Relaxed structures from a DFT study of cyclo[C(CH2CH3)CH2CH2CH2CH2] adsorbed on Ru/Si-terminated CsCl-type RuSi(110)

They can include metastable forms and reference structures, such as a clean host or a free molecule. Learned potentials proposed many of the starting structures, and made any amorphous part.

A slab (C7H13Ru32Si32), relaxed in rev-vdW-DF2 with the first 32 atoms held:
84
Lattice="10.1525 0 0 -3.3842 9.5719 0 0 0 25" pbc="T T F"
Ru 0.846 1.196 6
Si 3.384 1.196 6
Ru 5.922 1.196 6
Si 8.46 1.196 6
Si 0 3.59 6
Ru 2.538 3.59 6
Si 5.076 3.59 6
Ru 7.614 3.59 6
Ru -0.846 5.982 6
Si 1.692 5.982 6
Ru 4.23 5.982 6
Si 6.768 5.982 6
Si -1.692 8.375 6
Ru 0.846 8.375 6
Si 3.384 8.375 6
Ru 5.922 8.375 6
Si 0 0 8.072
Ru 2.538 0 8.072
Si 5.076 0 8.072
Ru 7.614 0 8.072
Ru -0.846 2.393 8.072
Si 1.692 2.393 8.072
Ru 4.23 2.393 8.072
Si 6.768 2.393 8.072
Si -1.692 4.786 8.072
Ru 0.846 4.786 8.072
Si 3.384 4.786 8.072
Ru 5.922 4.786 8.072
Ru -2.538 7.179 8.072
Si 0 7.179 8.072
Ru 2.538 7.179 8.072
Si 5.076 7.179 8.072
Ru 0.814 1.221 10.122
Ru 5.935 1.191 10.097
Ru 2.526 3.594 10.1
Ru 7.647 3.568 10.121
Ru -0.838 5.973 10.101
Ru 4.232 5.982 10.083
Ru 0.844 8.377 10.084
Ru 5.915 8.385 10.099
Si 3.389 1.199 10.182
Si 8.463 1.199 10.223
Si -0.001 3.586 10.22
Si 5.071 3.586 10.182
Si 1.693 5.984 10.168
Si 6.771 5.988 10.182
Si -1.693 8.37 10.183
Si 3.381 8.372 10.168
Ru 2.544 -0.001 12.119
Ru 4.23 2.391 12.13
Ru 0.854 4.794 12.146
Ru 5.918 4.788 12.117
Ru 2.537 7.176 12.106
Ru 7.612 7.179 12.131
Ru 4.218 9.558 12.145
Si 0.014 0.005 12.226
Si 1.695 2.382 12.249
Si 6.764 2.405 12.231
Si 3.403 4.783 12.244
Si 8.443 4.781 12.249
Si -0.009 7.196 12.249
Si 5.079 7.161 12.245
Si 5.062 0.001 12.257
Ru 9.301 2.395 12.322
H 0.892 4.872 14.158
H 4.323 9.529 14.181
C 9.239 2.418 14.685
H 1.031 1.297 14.787
H 6.992 2.281 14.765
H 6.493 8.857 14.787
H -1.471 4.521 14.923
C 8.003 0.355 15.201
C 7.901 1.87 15.233
C 0.674 4.458 15.182
C 0.074 1.406 15.321
C -0.697 3.817 15.281
H 1.494 3.764 15.417
C 9.486 0.055 15.475
H 0.752 5.34 15.836
H 3.92 9.422 15.883
H 0.333 1.787 16.331
H 7.848 2.166 16.303
H -0.893 3.705 16.369
H 6.241 9.219 16.488

A slab (C7H13Ru32Si32), relaxed in rev-vdW-DF2 with the first 32 atoms held:
84
Lattice="10.1525 0 0 -3.3842 9.5719 0 0 0 25" pbc="T T F"
Ru 0.846 1.196 6
Si 3.384 1.196 6
Ru 5.922 1.196 6
Si 8.46 1.196 6
Si 0 3.59 6
Ru 2.538 3.59 6
Si 5.076 3.59 6
Ru 7.614 3.59 6
Ru -0.846 5.982 6
Si 1.692 5.982 6
Ru 4.23 5.982 6
Si 6.768 5.982 6
Si -1.692 8.375 6
Ru 0.846 8.375 6
Si 3.384 8.375 6
Ru 5.922 8.375 6
Si 0 0 8.072
Ru 2.538 0 8.072
Si 5.076 0 8.072
Ru 7.614 0 8.072
Ru -0.846 2.393 8.072
Si 1.692 2.393 8.072
Ru 4.23 2.393 8.072
Si 6.768 2.393 8.072
Si -1.692 4.786 8.072
Ru 0.846 4.786 8.072
Si 3.384 4.786 8.072
Ru 5.922 4.786 8.072
Ru -2.538 7.179 8.072
Si 0 7.179 8.072
Ru 2.538 7.179 8.072
Si 5.076 7.179 8.072
Ru 0.826 8.352 10.05
Ru 0.848 1.192 10.089
Ru 5.943 1.216 10.057
Ru 2.536 3.586 10.085
Ru 7.618 3.594 10.096
Ru -0.852 5.971 10.091
Ru 4.236 5.981 10.088
Ru 5.907 8.382 10.1
Si 3.415 1.175 10.199
Si 8.456 1.197 10.187
Si -0.005 3.593 10.182
Si 5.076 3.589 10.179
Si 1.69 5.983 10.174
Si 6.776 5.976 10.183
Si -1.689 8.374 10.176
Si 3.352 8.396 10.206
Ru -0.841 2.389 12.127
Ru 4.236 2.387 12.127
Ru 0.851 4.791 12.126
Ru 5.924 4.781 12.13
Ru -2.534 7.187 12.122
Ru 2.523 7.178 12.125
Ru -0.826 9.567 12.128
Ru 7.583 0.011 12.159
Si 1.681 2.404 12.226
Si 6.738 2.361 12.242
Si 5.085 7.161 12.208
Si 0.015 0.005 12.255
Si -1.69 4.79 12.268
Si 3.384 4.784 12.275
Si 0.037 7.225 12.261
Si 1.695 9.548 12.905
H 4.395 9.431 14.353
H -0.569 9.525 14.629
H 4.36 2.108 14.72
C 4.99 0.033 14.865
H 2.615 7.707 15.067
H 6.006 1.958 15.348
C 0.204 9.153 15.338
C 5.011 1.488 15.375
H 0.099 8.057 15.36
C 4.112 9.223 15.418
C 2.683 8.716 15.518
H 4.837 8.481 15.783
H 7.656 0.596 15.959
H 2.437 8.577 16.588
C 3.374 0.253 16.719
H 2.339 0.612 16.817
C 4.397 1.416 16.784
H 3.936 2.37 17.077
H 5.182 1.2 17.525
H 0.154 9.106 17.535

A slab (C7H13Ru32Si32), relaxed in rev-vdW-DF2 with the first 32 atoms held:
84
Lattice="10.1525 0 0 -3.3842 9.5719 0 0 0 25" pbc="T T F"
Ru 0.846 1.196 6
Si 3.384 1.196 6
Ru 5.922 1.196 6
Si 8.46 1.196 6
Si 0 3.59 6
Ru 2.538 3.59 6
Si 5.076 3.59 6
Ru 7.614 3.59 6
Ru -0.846 5.982 6
Si 1.692 5.982 6
Ru 4.23 5.982 6
Si 6.768 5.982 6
Si -1.692 8.375 6
Ru 0.846 8.375 6
Si 3.384 8.375 6
Ru 5.922 8.375 6
Si 0 0 8.072
Ru 2.538 0 8.072
Si 5.076 0 8.072
Ru 7.614 0 8.072
Ru -0.846 2.393 8.072
Si 1.692 2.393 8.072
Ru 4.23 2.393 8.072
Si 6.768 2.393 8.072
Si -1.692 4.786 8.072
Ru 0.846 4.786 8.072
Si 3.384 4.786 8.072
Ru 5.922 4.786 8.072
Ru -2.538 7.179 8.072
Si 0 7.179 8.072
Ru 2.538 7.179 8.072
Si 5.076 7.179 8.072
Ru 2.511 3.566 10.047
Ru 0.84 1.182 10.092
Ru 5.911 1.201 10.093
Ru 7.61 3.584 10.086
Ru -0.837 5.973 10.096
Ru 4.242 6.004 10.064
Ru 0.85 8.366 10.093
Ru 5.924 8.376 10.094
Si 3.383 1.205 10.178
Si 8.468 1.193 10.176
Si 0.003 3.588 10.178
Si 5.047 3.618 10.204
Si 1.728 5.963 10.204
Si 6.77 5.985 10.18
Si -1.697 8.382 10.183
Si 3.387 8.377 10.182
Ru 2.554 0.008 12.126
Ru 7.614 0.01 12.122
Ru -0.84 2.393 12.121
Ru 4.199 2.439 12.132
Ru 0.87 4.782 12.138
Ru 5.935 4.801 12.141
Ru -2.534 7.182 12.128
Si 1.714 2.419 12.233
Si 6.775 2.383 12.21
Si -0.017 7.188 12.207
Ru 2.557 7.177 12.151
Si 5.074 0.05 12.257
Si -1.661 4.794 12.265
Si 5.06 7.148 12.254
Si -3.383 9.571 12.276
Si 3.499 4.903 12.924
H 1.181 4.591 14.309
H 2.366 7.453 14.326
H 6.022 4.237 14.563
H 3.885 2.8 14.931
C 3.32 4.902 14.905
H 4.636 6.702 15.034
C 1.793 4.82 15.224
H 0.381 6.513 15.428
C 2.501 7.133 15.398
C 4.113 3.725 15.499
C 3.742 6.262 15.506
C 5.622 3.939 15.556
H 6.149 3.019 15.848
C 1.368 6.188 15.795
H 1.568 3.982 15.904
H 2.545 8.069 15.975
H 5.899 4.737 16.26
H 3.738 3.544 16.526
H 3.987 6.119 16.578
H 1.305 6.139 16.895

A slab (C7H13Ru32Si32), relaxed in rev-vdW-DF2 with the first 32 atoms held:
84
Lattice="10.1525 0 0 -3.3842 9.5719 0 0 0 25" pbc="T T F"
Ru 0.846 1.196 6
Si 3.384 1.196 6
Ru 5.922 1.196 6
Si 8.46 1.196 6
Si 0 3.59 6
Ru 2.538 3.59 6
Si 5.076 3.59 6
Ru 7.614 3.59 6
Ru -0.846 5.982 6
Si 1.692 5.982 6
Ru 4.23 5.982 6
Si 6.768 5.982 6
Si -1.692 8.375 6
Ru 0.846 8.375 6
Si 3.384 8.375 6
Ru 5.922 8.375 6
Si 0 0 8.072
Ru 2.538 0 8.072
Si 5.076 0 8.072
Ru 7.614 0 8.072
Ru -0.846 2.393 8.072
Si 1.692 2.393 8.072
Ru 4.23 2.393 8.072
Si 6.768 2.393 8.072
Si -1.692 4.786 8.072
Ru 0.846 4.786 8.072
Si 3.384 4.786 8.072
Ru 5.922 4.786 8.072
Ru -2.538 7.179 8.072
Si 0 7.179 8.072
Ru 2.538 7.179 8.072
Si 5.076 7.179 8.072
Ru 2.556 3.615 10.049
Ru 0.832 1.17 10.057
Ru 5.928 1.191 10.087
Ru 7.62 3.59 10.09
Ru -0.842 5.981 10.089
Ru 4.237 5.993 10.088
Ru 0.833 8.389 10.1
Ru 5.917 8.373 10.096
Si 3.353 1.223 10.207
Si 8.465 1.198 10.188
Si 0.033 3.564 10.204
Si 5.073 3.592 10.173
Si 1.696 5.976 10.179
Si 6.758 5.99 10.18
Si -1.696 8.382 10.186
Si 3.394 8.369 10.183
Ru -0.828 2.394 12.143
Ru 4.231 2.404 12.127
Ru 0.861 4.758 12.132
Ru 5.91 4.781 12.123
Ru -2.534 7.179 12.124
Ru 2.529 7.171 12.123
Ru 4.238 9.57 12.135
Ru 2.513 0.035 12.159
Si 8.433 4.802 12.197
Si 0.001 7.161 12.238
Si 1.716 9.566 12.198
Si 0.024 0.052 12.252
Si 6.772 2.394 12.266
Si 3.342 4.723 12.277
Si 5.073 7.173 12.269
Si 1.74 2.411 12.979
H -0.682 9.334 14.262
H -1.024 2.905 14.508
H 0.211 4.861 14.542
H 3.969 1.952 14.894
C 1.836 2.366 14.983
H 2.54 4.486 15.011
H 0.151 0.905 15.122
C 2.979 0.073 15.306
C 3.077 1.583 15.435
C -0.471 2.993 15.474
C 1.845 3.808 15.534
C 0.384 4.281 15.476
H 0.549 9.144 15.526
C 0.524 1.831 15.59
H -1.191 9.217 15.946
H 8.911 2.976 16.258
H 0.134 4.964 16.301
H 3.251 1.825 16.503
H 2.185 3.758 16.586
H 0.716 1.599 16.657

A slab (C7H13Ru32Si32), relaxed in rev-vdW-DF2 with the first 32 atoms held:
84
Lattice="10.1525 0 0 -3.3842 9.5719 0 0 0 25" pbc="T T F"
Ru 0.846 1.196 6
Si 3.384 1.196 6
Ru 5.922 1.196 6
Si 8.46 1.196 6
Si 0 3.59 6
Ru 2.538 3.59 6
Si 5.076 3.59 6
Ru 7.614 3.59 6
Ru -0.846 5.982 6
Si 1.692 5.982 6
Ru 4.23 5.982 6
Si 6.768 5.982 6
Si -1.692 8.375 6
Ru 0.846 8.375 6
Si 3.384 8.375 6
Ru 5.922 8.375 6
Si 0 0 8.072
Ru 2.538 0 8.072
Si 5.076 0 8.072
Ru 7.614 0 8.072
Ru -0.846 2.393 8.072
Si 1.692 2.393 8.072
Ru 4.23 2.393 8.072
Si 6.768 2.393 8.072
Si -1.692 4.786 8.072
Ru 0.846 4.786 8.072
Si 3.384 4.786 8.072
Ru 5.922 4.786 8.072
Ru -2.538 7.179 8.072
Si 0 7.179 8.072
Ru 2.538 7.179 8.072
Si 5.076 7.179 8.072
Ru 0.848 1.199 10.085
Ru 5.917 1.206 10.097
Ru 2.55 3.588 10.101
Ru 7.589 3.614 10.111
Ru -0.854 5.987 10.102
Ru 4.261 5.964 10.113
Ru 0.847 8.379 10.085
Ru 5.929 8.37 10.097
Si 3.38 1.191 10.181
Si 8.462 1.191 10.178
Si 0.003 3.593 10.181
Si 5.072 3.586 10.219
Si 1.686 5.981 10.182
Si 6.775 5.988 10.206
Si -1.692 8.376 10.178
Si 3.381 8.38 10.18
Ru -0.842 2.391 12.112
Ru 4.219 2.364 12.15
Ru 0.847 4.782 12.132
Ru -2.539 7.181 12.148
Ru 2.528 7.186 12.116
Ru -0.856 9.562 12.12
Ru 4.23 9.566 12.128
Si 6.782 2.376 12.202
Si 3.377 4.813 12.226
Si 5.061 7.168 12.224
Si -0.006 0.014 12.262
Si 1.68 2.383 12.264
Ru 5.918 4.764 12.28
Si 8.462 4.777 12.255
Si 0.01 7.176 12.268
Si 1.689 9.559 12.278
H 4.593 2.761 14.31
H 7.317 7.048 14.321
C 5.86 4.558 14.545
H 7.28 2.893 14.61
H 4.808 6.449 14.8
C 4.691 3.646 14.995
H 3.719 4.165 14.971
C 7.056 3.815 15.176
H 7.99 4.401 15.18
C 5.67 5.924 15.248
C 6.87 6.853 15.331
H 6.591 7.836 15.736
H 7.685 6.441 15.945
H 5.357 5.725 16.294
C 5.063 3.114 16.407
H 4.851 2.038 16.48
C 6.575 3.408 16.581
H 7.13 2.538 16.96
H 4.462 3.608 17.184
H 6.734 4.227 17.299
